Relaxed structures from a DFT study of B on Al's site next to C on N's site in AlN (P63mc)

They can include metastable forms, forms that only their symmetry keeps from distorting, and reference structures, such as a clean host or a free molecule. Many lattices were held, and may come from another functional. Learned potentials proposed many of the starting structures, and made any amorphous part.

A supercell with the defect (79 Al, 1 B, 1 C and 79 N atoms, charge -1), relaxed in r2SCAN:
160
Lattice="-12.4285 0 0 6.2142 -5.3817 9.9579 -1.5536 13.4542 0" pbc="T T T"
Al -12.412 1.736 0.008
Al -9.337 1.737 0.008
Al -6.21 1.796 0.003
Al -3.112 1.793 0.003
Al -10.874 4.459 0
Al -12.428 7.163 0.001
Al -10.911 9.893 0.01
Al -1.518 9.892 0.007
B -12.428 12.576 0.046
Al -9.386 12.575 0.001
Al -3.042 12.574 0.001
N -10.875 -0.941 1.739
N -7.77 -0.895 1.899
N -4.661 -0.899 1.895
N -1.551 -0.895 1.899
N -9.289 1.805 1.925
N -6.206 1.798 1.906
N -3.116 1.797 1.905
N -0.031 1.805 1.925
N -10.873 4.48 1.905
N -7.764 4.487 1.895
N -4.661 4.486 1.896
N -1.558 4.487 1.903
N -9.322 7.172 1.893
N -6.214 7.175 1.89
N -3.106 7.175 1.892
N 0 7.164 1.904
N -10.876 9.849 1.905
N -1.553 9.849 1.903
N -7.77 9.864 1.894
N -4.658 9.864 1.892
Al -10.874 0.871 2.356
Al -10.893 11.66 2.435
Al -1.535 11.66 2.435
Al -7.761 0.898 2.493
Al -4.661 0.895 2.492
Al -1.561 0.898 2.493
Al -9.315 3.585 2.493
Al -6.214 3.591 2.493
Al -3.11 3.589 2.493
Al -0.003 3.584 2.492
Al -10.872 6.273 2.492
Al -7.769 6.277 2.482
Al -4.659 6.279 2.483
Al -1.557 6.277 2.494
Al -9.321 8.965 2.489
Al -6.214 8.971 2.48
Al -3.107 8.966 2.489
Al 0 8.96 2.492
Al -7.773 11.66 2.481
Al -4.656 11.66 2.48
N 1.555 0.88 4.326
N -9.329 -1.793 4.355
N -6.213 -1.798 4.381
N -3.108 -1.797 4.381
N 0.008 -1.792 4.355
N -7.759 0.893 4.394
N -4.661 0.895 4.393
N -1.563 0.894 4.394
N -9.317 3.595 4.398
N -6.213 3.594 4.398
N -3.112 3.591 4.397
N 0.001 3.594 4.395
N -7.77 6.278 4.376
N -4.657 6.279 4.376
N -1.558 6.281 4.398
N 1.558 6.282 4.397
N -9.319 8.965 4.389
N -6.214 8.969 4.37
N -3.109 8.965 4.389
N 0 8.964 4.391
Al -9.33 1.785 4.947
Al 0.011 1.783 4.944
Al -7.771 -0.905 4.965
Al -4.661 -0.903 4.978
Al -1.55 -0.904 4.965
Al 1.554 -0.894 4.957
Al -6.214 1.795 4.982
Al -3.11 1.795 4.984
Al -7.766 4.495 4.994
Al -4.663 4.497 4.994
Al -1.555 4.485 4.985
Al 1.556 4.486 4.983
Al -9.31 7.174 4.994
Al -6.214 7.176 4.965
Al -3.118 7.175 4.996
Al 0 7.174 4.987
Al -7.761 9.861 4.982
Al -4.667 9.861 4.982
Al -1.555 9.87 4.967
Al 1.555 9.869 4.966
N -6.214 7.165 6.829
N -6.208 -3.593 6.87
N -3.112 -3.593 6.87
N -0.001 -3.587 6.868
N 3.108 -3.588 6.868
N -7.767 -0.905 6.87
N -4.661 -0.901 6.877
N -1.554 -0.902 6.87
N 1.555 -0.896 6.864
N -6.213 1.795 6.881
N -3.111 1.799 6.884
N 0.004 1.792 6.859
N 3.107 1.795 6.862
N -7.762 4.502 6.898
N -4.665 4.502 6.899
N -1.557 4.486 6.883
N 1.556 4.487 6.882
N -9.301 7.17 6.9
N -3.126 7.171 6.901
N 0 7.172 6.889
Al -6.211 -1.812 7.472
Al -3.11 -1.811 7.471
Al 0 -1.795 7.462
Al 3.107 -1.797 7.463
Al -7.769 0.891 7.458
Al -4.662 0.89 7.471
Al -1.553 0.895 7.457
Al 1.556 0.899 7.457
Al -6.214 3.589 7.478
Al -3.116 3.597 7.475
Al 0.001 3.587 7.461
Al 3.115 3.593 7.465
Al -7.719 6.306 7.524
Al -4.709 6.307 7.525
Al -1.566 6.282 7.478
Al 1.566 6.282 7.478
Al -6.214 8.925 7.535
Al -3.116 8.975 7.478
Al 0 8.973 7.466
Al 3.117 8.974 7.478
N -1.522 -4.478 9.369
N 1.553 -4.482 9.365
N 4.629 -4.478 9.369
N -6.215 -1.813 9.371
N -3.106 -1.812 9.369
N 0.004 -1.788 9.363
N 3.103 -1.792 9.365
N -4.661 0.884 9.37
N -1.556 0.9 9.36
N 1.558 0.907 9.36
N 4.66 0.889 9.362
N -6.213 3.568 9.373
N -3.126 3.606 9.373
N -0.001 3.595 9.363
N 3.127 3.606 9.366
N -7.621 6.33 9.443
N -4.807 6.33 9.443
N -1.582 6.286 9.376
N 1.582 6.286 9.376
C -4.66 -4.72 9.48
Al -1.561 -0.906 9.952
Al 1.554 -0.891 9.954
Al 4.666 -0.91 9.956
Al -3.115 1.799 9.952
Al -0.001 1.797 9.95
Al 3.117 1.803 9.951
Al -1.564 4.491 9.955
Al 1.564 4.491 9.953
Al 0 7.177 9.952
